Relaxed point defects in Mg2CuGaS4 (Pmn21)

Each is one defect in a periodic cell, named by the atoms that it adds and removes. Nearby atoms may have rearranged, and its site needn't be the most stable one. Unless it was free, the lattice is the bulk crystal's, which may come from another functional.

One S vacancy (Cu8Ga8Mg16S31, charge +2), relaxed in r2SCAN+rVV10:
63
Lattice="7.7296 6.6846 -6.3285 7.7296 -6.6846 -6.3285 -7.7296 6.6846 -6.3285" pbc="T T T"
S 7.709 5.704 -16.685
Mg 5.787 4.422 -15.843
Mg 9.636 4.5 -15.756
Cu 3.923 7.807 -15.792
Mg 2.037 2.19 -13.697
S 7.758 1.029 -13.596
S 4.005 0.933 -13.497
S 11.577 0.932 -13.53
S 3.88 7.667 -13.507
S 5.797 4.505 -13.408
S 1.935 4.556 -13.401
S 9.663 4.501 -13.336
S 1.953 11.197 -13.346
Ga 3.879 5.537 -12.714
Mg 1.948 8.858 -12.653
Mg 5.865 2.19 -12.642
Mg 9.677 2.161 -12.65
Cu 7.72 5.581 -12.639
S 3.81 -1.042 -10.365
S 7.685 -0.946 -10.372
S 3.925 5.595 -10.436
S -0.015 5.722 -10.38
S 7.737 5.692 -10.354
S 11.633 -1.014 -10.34
S -1.949 2.265 -10.264
S -1.981 8.825 -10.264
S 5.908 2.216 -10.211
S 9.699 2.171 -10.207
S 1.886 8.864 -10.211
Mg 5.786 -2.145 -9.469
Mg 9.623 -2.048 -9.529
Ga 7.799 1.142 -9.487
Mg 9.658 4.5 -9.465
Cu -3.877 7.733 -9.468
Cu 3.798 7.706 -9.504
Ga -0.068 7.854 -9.549
Mg 5.83 4.52 -9.445
Mg -1.915 4.582 -9.412
Cu 4.411 0.828 -9.329
Ga -0.578 0.862 -9.286
Mg 1.971 5.372 -9.143
S 7.721 -5.691 -7.193
S 3.837 0.963 -7.178
S 7.751 1.046 -7.221
S -0.034 1.052 -7.156
S 5.77 -2.165 -7.031
S -1.939 4.483 -6.991
S 5.781 4.498 -7.018
S 1.969 4.472 -6.94
Mg 5.78 -4.511 -6.407
Cu 7.705 -1.083 -6.351
Mg 5.792 2.151 -6.377
Ga 3.852 -1.155 -6.308
Mg 1.959 2.145 -6.255
Ga -3.859 5.527 -6.312
Ga 3.899 5.542 -6.266
Cu 7.731 5.54 -6.329
Cu -0.004 5.605 -6.335
Mg -1.988 2.181 -6.229
S 3.859 -1.059 -4.039
S -1.981 2.183 -3.811
S 1.861 2.193 -3.753
Ga -0.115 1.074 -3.142

One S vacancy (Cu8Ga8Mg16S31, charge -2), loosely relaxed in r2SCAN+rVV10:
63
Lattice="7.7296 6.6846 -6.3285 7.7296 -6.6846 -6.3285 -7.7296 6.6846 -6.3285" pbc="T T T"
S 7.719 5.883 -16.57
Mg 5.863 4.595 -15.812
Mg 9.587 4.604 -15.815
S 3.941 0.922 -13.519
S 7.733 1.028 -13.532
S 3.957 7.678 -13.502
S 1.971 4.522 -13.396
S 5.877 4.609 -13.334
S 9.609 4.603 -13.337
S 1.963 11.212 -13.341
Mg 1.99 2.149 -12.694
Mg 5.806 2.233 -12.664
Mg 9.666 2.228 -12.662
Ga 3.894 5.559 -12.671
Cu 0.005 5.596 -12.645
Cu 7.766 6.213 -12.594
Mg 2.01 8.866 -12.65
Cu -0.002 12.309 -12.527
S 3.882 -1.073 -10.376
S 11.571 -1.078 -10.377
S 7.729 -0.975 -10.364
S -2.158 2.229 -10.404
S 3.846 5.644 -10.382
S 2.056 2.195 -10.324
S 7.733 5.65 -10.271
S 0.002 5.689 -10.331
S 5.819 2.173 -10.206
S 9.619 2.174 -10.207
S -1.897 8.899 -10.184
S 1.902 8.904 -10.193
Mg 5.817 -2.219 -9.536
Mg 9.638 -2.209 -9.512
Cu 3.883 1.081 -9.481
Ga 7.721 1.136 -9.489
Cu 11.549 1.07 -9.476
Mg -1.935 4.425 -9.501
Mg 1.931 4.426 -9.487
Mg 5.781 4.507 -9.459
Mg 9.687 4.508 -9.462
Cu -3.857 7.793 -9.488
Ga 0.006 7.81 -9.491
Cu 3.865 7.79 -9.509
Ga -0.079 1.475 -9.145
S 7.729 -5.634 -7.21
S 3.802 0.996 -7.172
S 7.738 1.074 -7.194
S 3.775 7.586 -7.213
S 5.774 -2.152 -7.092
S -1.908 4.333 -7.037
S 1.906 4.318 -7.023
S 5.771 4.52 -7.012
Mg 5.72 -4.53 -6.427
Mg -1.503 1.78 -6.424
Mg 1.562 1.776 -6.365
Cu 0.001 5.519 -6.37
Ga 3.858 -1.122 -6.342
Mg 5.742 2.178 -6.31
Ga -3.776 5.471 -6.327
Ga 3.778 5.46 -6.328
S 3.885 -1.024 -4.053
S -1.903 2.142 -3.91
S 1.916 2.152 -3.875
Ga 0.004 1.104 -3.162

One S vacancy (Cu8Ga8Mg16S31, charge +1, atomic moments summing to 0.5 μB), loosely relaxed in r2SCAN+rVV10:
63
Lattice="7.7296 6.6846 -6.3285 7.7296 -6.6846 -6.3285 -7.7296 6.6846 -6.3285" pbc="T T T"
S 7.764 5.761 -16.665
Mg 9.614 4.501 -15.794
Mg 5.85 4.583 -15.811
Cu 3.849 7.809 -15.796
S 7.746 1.031 -13.569
Mg 1.993 2.17 -13.648
S 3.981 0.93 -13.486
S 11.596 0.945 -13.52
S 3.849 7.657 -13.5
S 1.916 4.545 -13.383
S 5.783 4.511 -13.375
S 9.672 4.491 -13.355
S 1.961 11.188 -13.372
Mg 9.683 2.156 -12.656
Ga 3.862 5.539 -12.695
Cu 7.731 5.6 -12.66
Mg 5.842 2.195 -12.642
Mg 1.936 8.858 -12.646
Cu 0.018 12.224 -12.606
S 3.83 -1.075 -10.373
S 7.674 -0.959 -10.358
S 3.885 5.565 -10.409
S -0.067 5.734 -10.375
S 7.72 5.68 -10.36
S 11.609 -1.019 -10.34
S -1.955 2.172 -10.187
S 5.854 2.197 -10.207
S 9.649 2.17 -10.212
S 1.873 8.843 -10.203
S -1.968 8.923 -10.208
Mg 5.782 -2.202 -9.482
Mg 9.621 -2.06 -9.513
Ga 7.752 1.139 -9.481
Ga 0.101 1.26 -9.518
Mg -1.951 4.486 -9.473
Mg 9.653 4.503 -9.485
Cu 3.787 7.685 -9.493
Cu -3.846 7.759 -9.465
Ga -0.089 7.86 -9.521
Mg 5.818 4.506 -9.44
Cu 4.335 0.817 -9.322
Mg 1.903 5.159 -9.204
S 7.672 -5.7 -7.208
S 0.015 1.044 -7.187
S 3.843 0.971 -7.154
S 7.723 1.057 -7.212
S 5.764 -2.187 -7.043
S -1.934 4.481 -7.029
S 5.788 4.505 -7.014
S 1.972 4.465 -6.932
Mg 5.776 -4.509 -6.284
Ga 3.852 -1.158 -6.318
Cu 7.684 -1.08 -6.349
Mg -1.939 2.143 -6.337
Mg 5.78 2.173 -6.321
Ga -3.851 5.507 -6.325
Cu -0.007 5.593 -6.33
Ga 3.899 5.551 -6.268
Mg 1.921 2.122 -6.227
S 3.853 -1.036 -4.045
S -2.001 2.149 -3.886
S 1.853 2.19 -3.721
Ga -0.142 1.072 -3.157

One S vacancy (Cu8Ga8Mg16S31, charge -1, atomic moments summing to 0.5 μB), loosely relaxed in r2SCAN+rVV10:
63
Lattice="7.7296 6.6846 -6.3285 7.7296 -6.6846 -6.3285 -7.7296 6.6846 -6.3285" pbc="T T T"
S 7.729 5.567 -16.783
Mg 5.81 4.49 -15.844
Mg 9.649 4.49 -15.845
Cu 3.869 7.798 -15.808
S 3.888 0.993 -13.472
S 11.57 0.993 -13.473
S 7.73 1.059 -13.54
S 3.937 7.701 -13.48
S 5.854 4.652 -13.381
S 9.606 4.653 -13.382
S 1.99 11.209 -13.429
S 1.968 4.475 -13.341
Cu 7.729 6.389 -13.095
Mg 5.811 2.265 -12.676
Mg 9.648 2.266 -12.677
Ga 3.866 5.581 -12.664
Mg 1.977 8.883 -12.663
Cu 0 5.588 -12.645
Mg 1.93 2.12 -12.526
S 7.73 5.797 -10.523
S 3.877 -1.051 -10.375
S 11.582 -1.051 -10.375
S 3.831 5.611 -10.375
S 7.729 -0.979 -10.325
S 0.001 5.673 -10.327
S 5.822 2.196 -10.215
S 9.636 2.197 -10.217
S -1.929 8.823 -10.205
S 1.929 8.824 -10.206
S -1.841 2.084 -10.095
S 1.837 2.082 -10.092
Mg 5.843 4.566 -9.555
Mg 9.616 4.566 -9.554
Mg 5.803 -2.193 -9.473
Mg 9.656 -2.192 -9.472
Cu 3.859 1.113 -9.48
Ga 7.729 1.141 -9.495
Mg -1.912 4.42 -9.464
Mg 1.912 4.419 -9.462
Cu -3.884 7.745 -9.451
Cu 3.884 7.745 -9.452
Ga 0 7.792 -9.501
Ga -0.004 0.81 -9.058
S 7.73 -5.634 -7.22
S 3.794 1.016 -7.152
S 7.73 1.061 -7.204
S 5.74 4.525 -7.101
S 5.762 -2.209 -7.014
S -1.909 4.43 -7.014
S 1.908 4.429 -7.012
Cu 7.729 5.556 -6.412
Ga 3.864 -1.103 -6.336
Mg -1.645 1.999 -6.343
Mg 1.647 1.999 -6.34
Mg 5.753 2.2 -6.334
Ga -3.806 5.53 -6.333
Ga 3.806 5.53 -6.333
Cu 0 5.59 -6.317
Mg 5.799 -4.564 -6.2
S 3.898 -1.073 -4.047
S -1.931 2.171 -3.873
S 1.931 2.171 -3.872
Ga 0 1.16 -3.169

One Mg vacancy (Cu8Ga8Mg15S32, charge -2), relaxed in r2SCAN+rVV10:
63
Lattice="7.7296 6.6846 -6.3285 7.7296 -6.6846 -6.3285 -7.7296 6.6846 -6.3285" pbc="T T T"
S 7.712 5.698 -16.679
Mg 5.799 4.519 -15.797
Mg 9.655 4.532 -15.848
Cu 3.875 7.763 -15.815
S 3.732 1.02 -13.485
S 11.618 1.01 -13.482
S 7.7 1.081 -13.523
S 3.875 7.678 -13.504
S 5.767 4.513 -13.36
S 9.686 4.52 -13.39
S 1.951 11.177 -13.353
S 1.96 4.444 -13.316
Mg 5.653 2.149 -12.682
Mg 9.669 2.19 -12.656
Ga 3.791 5.53 -12.684
Cu 0.076 5.59 -12.676
Cu 7.721 5.59 -12.647
Mg 1.951 8.854 -12.646
S 3.89 -1.067 -10.389
S 11.567 -1.069 -10.377
S 3.865 5.652 -10.38
S 7.765 -0.998 -10.335
S 1.911 2.149 -10.261
S -0.003 5.713 -10.343
S 7.733 5.694 -10.341
S -1.908 2.16 -10.217
S 5.806 2.155 -10.21
S 9.642 2.175 -10.209
S -1.923 8.86 -10.204
S 1.907 8.855 -10.191
Mg 1.931 4.43 -9.571
Mg 5.821 -2.186 -9.488
Cu 3.796 1.093 -9.496
Ga 7.722 1.123 -9.502
Ga 0.068 1.16 -9.519
Mg -1.916 4.489 -9.489
Mg 5.797 4.503 -9.507
Mg 9.649 4.515 -9.458
Ga -0.015 7.811 -9.477
Cu 3.876 7.78 -9.468
Mg 9.662 -2.24 -9.38
Cu -3.876 7.754 -9.419
S 7.874 -5.575 -7.205
S -0.015 1.038 -7.218
S 3.871 0.978 -7.176
S 7.724 1.067 -7.217
S 1.949 4.54 -7.089
S 5.795 -2.168 -7.039
S -1.953 4.514 -7.045
S 5.771 4.522 -7.049
Mg 5.92 -4.543 -6.351
Mg 1.924 2.192 -6.371
Ga -3.873 5.648 -6.37
Cu 7.727 5.683 -6.356
Ga 3.88 -1.136 -6.327
Mg -1.934 2.183 -6.313
Mg 5.782 2.19 -6.32
Cu -0.001 5.606 -6.323
Ga 3.854 5.566 -6.335
S 3.867 -1.061 -4.049
S -1.899 2.167 -3.875
S 1.913 2.16 -3.94
Ga 0.025 1.12 -3.083

One Mg vacancy (Cu8Ga8Mg15S32, charge -1, atomic moments summing to 0.8 μB), relaxed in r2SCAN+rVV10:
63
Lattice="7.7296 6.6846 -6.3285 7.7296 -6.6846 -6.3285 -7.7296 6.6846 -6.3285" pbc="T T T"
S 7.712 5.699 -16.688
Mg 5.802 4.525 -15.794
Mg 9.646 4.527 -15.842
Cu 3.878 7.761 -15.816
S 3.74 1.014 -13.511
S 11.632 1.013 -13.49
S 7.691 1.073 -13.516
S 3.878 7.679 -13.505
S 5.765 4.514 -13.356
S 9.683 4.52 -13.386
S 1.936 11.174 -13.355
S 1.954 4.457 -13.313
Mg 5.659 2.164 -12.668
Mg 9.671 2.185 -12.66
Ga 3.798 5.539 -12.676
Cu 0.073 5.594 -12.677
Cu 7.721 5.593 -12.652
Mg 1.957 8.847 -12.639
S 3.879 -1.064 -10.389
S 11.572 -1.068 -10.377
S 3.862 5.653 -10.376
S 7.763 -1.008 -10.34
S 1.914 2.14 -10.271
S -0.005 5.708 -10.34
S 7.735 5.689 -10.344
S -1.906 2.16 -10.21
S 5.813 2.155 -10.204
S 9.646 2.166 -10.212
S -1.927 8.858 -10.195
S 1.905 8.852 -10.186
Mg 1.934 4.426 -9.568
Mg 5.818 -2.185 -9.487
Cu 3.8 1.098 -9.502
Ga 7.733 1.111 -9.507
Ga 0.067 1.156 -9.516
Mg -1.919 4.487 -9.485
Mg 5.797 4.506 -9.508
Mg 9.647 4.501 -9.467
Ga -0.013 7.805 -9.468
Cu 3.877 7.785 -9.474
Mg 9.667 -2.23 -9.386
Cu -3.894 7.769 -9.428
S 7.889 -5.574 -7.197
S -0.015 1.041 -7.22
S 3.868 0.984 -7.18
S 7.73 1.06 -7.217
S 1.956 4.544 -7.09
S 5.791 -2.168 -7.036
S -1.963 4.526 -7.038
S 5.779 4.521 -7.047
Mg 1.92 2.198 -6.38
Ga -3.892 5.633 -6.362
Cu 7.718 5.696 -6.381
Mg 5.922 -4.535 -6.336
Ga 3.871 -1.132 -6.329
Mg -1.934 2.184 -6.307
Mg 5.785 2.186 -6.317
Cu 0.003 5.596 -6.331
Ga 3.858 5.576 -6.331
S 3.863 -1.056 -4.045
S -1.89 2.164 -3.861
S 1.913 2.163 -3.944
Ga 0.031 1.106 -3.087

One Ga vacancy (Cu8Ga7Mg16S32, charge -3), relaxed in r2SCAN+rVV10:
63
Lattice="7.7296 6.6846 -6.3285 7.7296 -6.6846 -6.3285 -7.7296 6.6846 -6.3285" pbc="T T T"
S 7.731 5.736 -16.719
Mg 5.915 4.622 -15.837
Mg 9.549 4.622 -15.838
Cu 3.873 7.794 -15.822
S 3.84 0.981 -13.512
S 11.624 0.98 -13.511
S 7.732 1.074 -13.532
S 3.835 7.666 -13.498
S 1.941 4.497 -13.38
S 5.765 4.508 -13.357
S 9.699 4.508 -13.356
S 1.982 11.179 -13.408
Mg 5.756 2.182 -12.658
Mg 9.708 2.181 -12.659
Ga 3.852 5.557 -12.657
Cu 0.002 5.602 -12.633
Cu 7.737 5.691 -12.626
Mg 1.951 8.877 -12.611
Cu 0.002 12.21 -12.614
Mg 1.917 2.151 -12.517
S 3.88 -1.068 -10.375
S 11.583 -1.067 -10.375
S 3.859 5.682 -10.377
S 7.732 -0.994 -10.322
S 0.002 5.719 -10.323
S 7.732 5.668 -10.309
S -2.02 2.213 -10.195
S 2.025 2.212 -10.196
S 5.835 2.152 -10.213
S 9.629 2.152 -10.214
S -1.919 8.893 -10.168
S 1.922 8.892 -10.169
Mg 5.797 -2.209 -9.489
Mg 9.666 -2.21 -9.491
Cu 3.86 1.108 -9.493
Ga 7.732 1.134 -9.493
Mg -1.939 4.43 -9.521
Mg 1.943 4.429 -9.521
Mg 5.774 4.493 -9.516
Mg 9.689 4.493 -9.515
Ga 0.002 7.832 -9.494
Cu 3.882 7.809 -9.484
S 0.003 1.025 -7.267
S 7.732 -5.65 -7.233
S 3.9 0.982 -7.168
S 7.732 1.07 -7.201
S 5.752 4.495 -7.08
S 5.793 -2.188 -7.05
S -1.946 4.525 -7.041
S 1.949 4.526 -7.041
Mg -1.843 2.115 -6.418
Mg 1.849 2.115 -6.417
Ga 3.882 -1.127 -6.329
Mg 5.784 2.193 -6.282
Ga 3.857 5.549 -6.323
Ga -3.853 5.55 -6.324
Cu 0.001 5.604 -6.315
Mg 5.817 -4.534 -6.187
S 3.875 -1.003 -4.049
S -1.904 2.169 -3.921
S 1.908 2.168 -3.921
Ga 0.002 1.123 -3.17
Cu 3.851 1.125 -3.156

One Ga vacancy (Cu8Ga7Mg16S32, charge -2, atomic moments summing to 0.8 μB), relaxed in r2SCAN+rVV10:
63
Lattice="7.7296 6.6846 -6.3285 7.7296 -6.6846 -6.3285 -7.7296 6.6846 -6.3285" pbc="T T T"
S 7.73 5.732 -16.733
Mg 5.903 4.611 -15.824
Mg 9.559 4.613 -15.824
S 3.842 0.978 -13.512
S 11.621 0.978 -13.513
S 7.732 1.065 -13.522
S 3.832 7.659 -13.5
S 1.942 4.498 -13.382
S 1.983 11.184 -13.39
S 5.773 4.515 -13.349
S 9.693 4.513 -13.349
Mg 5.76 2.181 -12.668
Mg 9.704 2.18 -12.667
Ga 3.851 5.548 -12.653
Cu 0.002 5.597 -12.636
Cu 7.737 5.718 -12.61
Mg 1.951 8.872 -12.601
Cu 0.003 12.234 -12.629
Mg 1.924 2.16 -12.539
S 3.882 -1.066 -10.365
S 11.581 -1.066 -10.366
S 3.855 5.676 -10.375
S 7.732 -0.995 -10.327
S 0.003 5.721 -10.328
S 7.732 5.668 -10.305
S -2.028 2.209 -10.201
S 2.031 2.211 -10.198
S 5.837 2.157 -10.212
S 9.626 2.157 -10.212
S -1.916 8.892 -10.163
S 1.919 8.893 -10.162
Mg 5.804 -2.221 -9.493
Mg 9.66 -2.22 -9.493
Cu 3.866 1.127 -9.506
Ga 7.731 1.117 -9.476
Cu 11.596 1.127 -9.506
Mg -1.927 4.446 -9.513
Mg 1.933 4.447 -9.511
Mg 5.771 4.502 -9.502
Mg 9.693 4.502 -9.503
Ga 0.002 7.829 -9.483
Cu 3.881 7.807 -9.488
S 0.003 1.006 -7.31
S 7.732 -5.634 -7.24
S 3.902 0.974 -7.17
S 7.732 1.067 -7.191
S 5.792 -2.186 -7.053
S 5.751 4.499 -7.061
S -1.947 4.517 -7.04
S 1.95 4.517 -7.039
Mg -1.848 2.109 -6.428
Mg 1.852 2.109 -6.427
Ga 3.884 -1.136 -6.324
Mg 5.784 2.187 -6.273
Ga -3.843 5.555 -6.316
Cu 0.001 5.596 -6.316
Ga 3.847 5.555 -6.318
Mg 5.809 -4.525 -6.213
S 3.88 -1.009 -4.045
S -1.904 2.158 -3.935
S 1.908 2.158 -3.934
Ga 0.002 1.129 -3.18
Cu 3.853 1.122 -3.159

One interstitial S atom (Cu8Ga8Mg16S33, charge -2), loosely relaxed in r2SCAN+rVV10:
65
Lattice="7.7296 6.6846 -6.3285 7.7296 -6.6846 -6.3285 -7.7296 6.6846 -6.3285" pbc="T T T"
S 7.583 5.624 -16.707
Mg 5.749 4.343 -15.851
Mg 9.608 4.665 -15.82
Cu 3.865 7.591 -15.736
S 11.595 1.039 -13.461
S 7.645 1.083 -13.532
S 1.909 4.487 -13.45
S 3.865 7.564 -13.473
S 5.819 4.487 -13.448
S 9.676 4.539 -13.377
S 1.938 11.15 -13.366
Mg 9.621 2.185 -12.658
Cu 0.028 5.527 -12.591
Cu 7.702 5.527 -12.592
Mg 2.029 8.825 -12.57
Mg 2.069 2.194 -12.469
Mg 5.661 2.194 -12.468
Ga 3.863 5.38 -12.487
S 3.864 3.206 -11.077
S 7.875 -1.059 -10.379
S 11.595 -1.144 -10.443
S 3.865 -0.971 -10.427
S -1.92 8.746 -10.35
S 0.08 5.654 -10.294
S 7.649 5.654 -10.294
S 3.865 6.127 -10.288
S -2.1 2.15 -10.22
S 9.83 2.15 -10.22
S 1.467 2.03 -10.055
S 6.264 2.031 -10.056
S 1.831 9.01 -10.145
Mg 2.146 4.42 -9.675
Mg 5.583 4.418 -9.676
Cu 3.855 1.22 -9.629
Mg 9.709 -2.34 -9.524
Mg 5.852 -2.019 -9.491
Mg -1.878 4.466 -9.49
Mg 9.607 4.466 -9.49
Ga -0.012 7.788 -9.488
Ga -0.338 0.997 -9.403
Ga 8.068 0.999 -9.403
Cu 3.865 8.175 -9.409
S 3.864 0.987 -7.268
S -3.865 7.594 -7.304
S 7.814 -5.603 -7.204
S 1.967 4.523 -7.172
S 5.762 4.523 -7.172
S -0.133 0.979 -7.127
S 7.863 0.979 -7.127
S 5.783 -2.145 -7.048
S -1.937 4.465 -7.037
Mg 1.88 2.171 -6.501
Mg 5.849 2.17 -6.503
Ga -3.864 5.543 -6.392
Ga 3.865 5.547 -6.405
Cu 0.035 5.609 -6.368
Cu 7.694 5.608 -6.368
Mg 5.839 -4.499 -6.329
Ga 3.864 -1.109 -6.341
Mg -2.029 2.139 -6.241
S 3.865 -1.132 -4.068
S 1.919 2.062 -4.021
S -1.832 2.326 -3.816
Cu 3.865 1.023 -3.249
Ga 0.012 1.103 -3.16

One interstitial S atom (Cu8Ga8Mg16S33, charge -1, atomic moments summing to 0.8 μB), loosely relaxed in r2SCAN+rVV10:
65
Lattice="7.7296 6.6846 -6.3285 7.7296 -6.6846 -6.3285 -7.7296 6.6846 -6.3285" pbc="T T T"
S 7.596 5.583 -16.706
Mg 5.74 4.341 -15.841
Mg 9.615 4.614 -15.816
S 11.594 1.01 -13.485
S 7.64 1.09 -13.524
S 3.864 7.686 -13.547
S 1.951 4.522 -13.426
S 5.777 4.523 -13.425
S 9.67 4.522 -13.375
S 1.939 11.182 -13.362
Mg 9.628 2.168 -12.666
Cu 0.028 5.52 -12.586
Cu 7.701 5.52 -12.586
Ga 3.864 5.575 -12.616
Mg 1.993 8.863 -12.588
Mg 2.062 2.223 -12.484
Mg 5.666 2.222 -12.485
S 3.864 3.228 -10.97
S 7.863 -1.1 -10.377
S 11.594 -1.133 -10.438
S 3.864 -0.989 -10.405
S 3.865 6.101 -10.373
S 0.066 5.647 -10.292
S 7.664 5.646 -10.292
S -1.928 8.741 -10.325
S -2.026 2.142 -10.225
S 9.756 2.141 -10.225
S 1.833 8.966 -10.159
S 1.533 1.979 -10.054
S 6.197 1.979 -10.055
Cu 3.863 1.329 -9.671
Mg 2.111 4.434 -9.654
Mg 5.619 4.434 -9.654
Mg 9.719 -2.343 -9.513
Mg 5.845 -2.07 -9.488
Cu 11.594 0.963 -9.492
Mg -1.89 4.464 -9.484
Mg 9.62 4.464 -9.484
Ga -0.023 7.775 -9.476
Ga -0.296 0.937 -9.393
Ga 8.025 0.938 -9.393
Cu 3.865 8.14 -9.431
S 3.864 0.968 -7.262
S -3.866 7.625 -7.268
S 7.819 -5.595 -7.196
S 1.963 4.514 -7.165
S 5.765 4.513 -7.165
S -0.113 0.971 -7.125
S 7.842 0.971 -7.125
S 5.789 -2.162 -7.047
S -1.939 4.497 -7.033
Mg 1.892 2.164 -6.464
Mg 5.837 2.164 -6.465
Ga 3.865 5.529 -6.398
Ga -3.865 5.56 -6.373
Cu 0.038 5.616 -6.366
Cu 7.69 5.615 -6.366
Mg 5.831 -4.516 -6.337
Ga 3.864 -1.139 -6.345
Mg -1.993 2.178 -6.26
S 3.865 -1.133 -4.07
S 1.927 2.057 -3.996
S -1.833 2.283 -3.83
Cu 3.865 1.014 -3.225
Ga 0.022 1.09 -3.148

One interstitial Mg atom (Cu8Ga8Mg17S32, charge +1, atomic moments summing to 0.7 μB), relaxed in r2SCAN+rVV10:
65
Lattice="7.7296 6.6846 -6.3285 7.7296 -6.6846 -6.3285 -7.7296 6.6846 -6.3285" pbc="T T T"
S 7.764 5.69 -16.698
Mg 5.859 4.465 -15.874
Mg 9.672 4.489 -15.829
Cu 3.818 7.785 -15.709
S 7.792 0.963 -13.535
S 11.561 0.959 -13.495
S 3.901 1.104 -13.482
S 6.253 4.336 -13.482
S 1.925 11.49 -13.489
S 9.733 4.493 -13.387
S 3.739 7.695 -13.392
S 1.778 4.531 -13.337
Ga 4.186 5.259 -12.932
Mg 1.92 9.242 -12.878
Mg 5.896 2.123 -12.59
Mg 1.894 2.198 -12.635
Mg 9.671 2.178 -12.61
Cu 7.897 5.677 -12.625
Mg 2.022 6.602 -11.757
S 3.861 -1.054 -10.409
S 3.827 5.555 -10.408
S 7.682 5.736 -10.354
S 7.72 -0.968 -10.331
S 11.602 -1.046 -10.295
S 0.073 5.686 -10.321
S 1.89 8.779 -10.344
S -1.947 2.136 -10.167
S 1.895 2.136 -10.194
S 9.634 2.203 -10.157
S -1.943 8.812 -10.229
S 5.816 2.177 -10.141
Mg 9.65 4.59 -9.59
Mg 5.795 -2.186 -9.514
Mg 9.625 -2.175 -9.453
Ga -0.013 1.098 -9.479
Cu 3.852 1.065 -9.492
Ga 7.733 1.126 -9.473
Mg -1.929 4.471 -9.5
Cu 3.872 7.7 -9.465
Cu -3.893 7.779 -9.45
Mg 5.803 4.525 -9.434
Ga -0.059 7.836 -9.448
Mg 1.972 4.391 -9.335
S 7.678 -5.587 -7.201
S 3.85 0.987 -7.194
S -0.041 1.083 -7.202
S 7.786 1.075 -7.15
S 5.711 -2.212 -7.071
S -1.971 4.536 -7.059
S 5.762 4.516 -6.999
S 1.954 4.467 -6.932
Ga -3.836 5.666 -6.357
Mg 5.737 -4.526 -6.283
Ga 3.868 -1.11 -6.339
Cu 7.512 -1.121 -6.337
Mg 1.926 2.124 -6.261
Mg -2.005 2.194 -6.318
Mg 5.766 2.169 -6.333
Cu -0.012 5.535 -6.301
Ga 3.852 5.555 -6.254
Cu 7.656 5.668 -6.32
S 3.909 -1.018 -4.064
S -1.958 2.163 -3.876
S 1.891 2.169 -3.827
Ga -0.038 1.147 -3.14

One interstitial Ga atom (Cu8Ga9Mg16S32, charge +3), loosely relaxed in r2SCAN+rVV10:
65
Lattice="7.7296 6.6846 -6.3285 7.7296 -6.6846 -6.3285 -7.7296 6.6846 -6.3285" pbc="T T T"
S 7.745 5.707 -16.672
Mg 5.833 4.499 -15.783
Mg 9.657 4.496 -15.782
S 7.744 0.996 -13.582
S 3.886 7.673 -13.499
S 2.005 4.487 -13.399
S 1.932 11.252 -13.354
S 5.808 4.503 -13.348
S 9.678 4.507 -13.348
Mg 2.206 2.083 -12.905
Mg 1.95 8.897 -12.681
Mg 5.873 2.17 -12.62
Mg 9.614 2.175 -12.618
Ga 3.928 5.569 -12.64
Cu 7.738 5.616 -12.638
Cu 0.02 12.398 -12.635
Ga -0.002 3.443 -11.526
S 3.832 -1.025 -10.363
S 11.658 -1.02 -10.359
S 7.752 -0.944 -10.357
S -1.748 2.347 -10.428
S 1.743 2.369 -10.413
S 3.891 5.646 -10.385
S 0.001 5.663 -10.293
S 7.741 5.786 -10.335
S 5.889 2.241 -10.182
S 9.617 2.243 -10.182
S -1.904 8.87 -10.242
S 1.926 8.866 -10.242
Mg 5.823 -2.134 -9.56
Mg 9.676 -2.141 -9.554
Ga 0.001 1.068 -9.463
Ga 7.755 1.134 -9.47
Mg 5.846 4.581 -9.461
Mg 9.637 4.582 -9.463
Cu -3.811 7.774 -9.519
Cu 3.834 7.769 -9.52
Ga 0.008 7.928 -9.499
Cu 4.312 0.897 -9.357
Cu 11.228 0.927 -9.367
Mg -2.008 4.607 -9.321
Mg 2.017 4.636 -9.32
S 3.883 0.984 -7.172
S 7.748 0.974 -7.179
S 0.01 1.055 -7.226
S -3.658 7.562 -7.24
S 3.676 7.554 -7.239
S 7.754 -5.498 -7.135
S 5.754 -2.196 -7.073
S 5.833 4.569 -7.026
S -1.924 4.434 -6.941
S 1.956 4.438 -6.943
Mg 5.56 -4.61 -6.636
Cu 7.744 -1.172 -6.361
Mg 5.816 2.215 -6.352
Ga 3.831 -1.117 -6.308
Mg 1.955 2.116 -6.254
Ga -3.842 5.505 -6.303
Ga 3.876 5.501 -6.298
Cu 0.013 5.582 -6.323
Mg -1.923 2.117 -6.232
S 3.864 -1.035 -4.053
S -1.926 2.185 -3.79
S 1.961 2.187 -3.814
Ga 0.026 1.192 -3.146
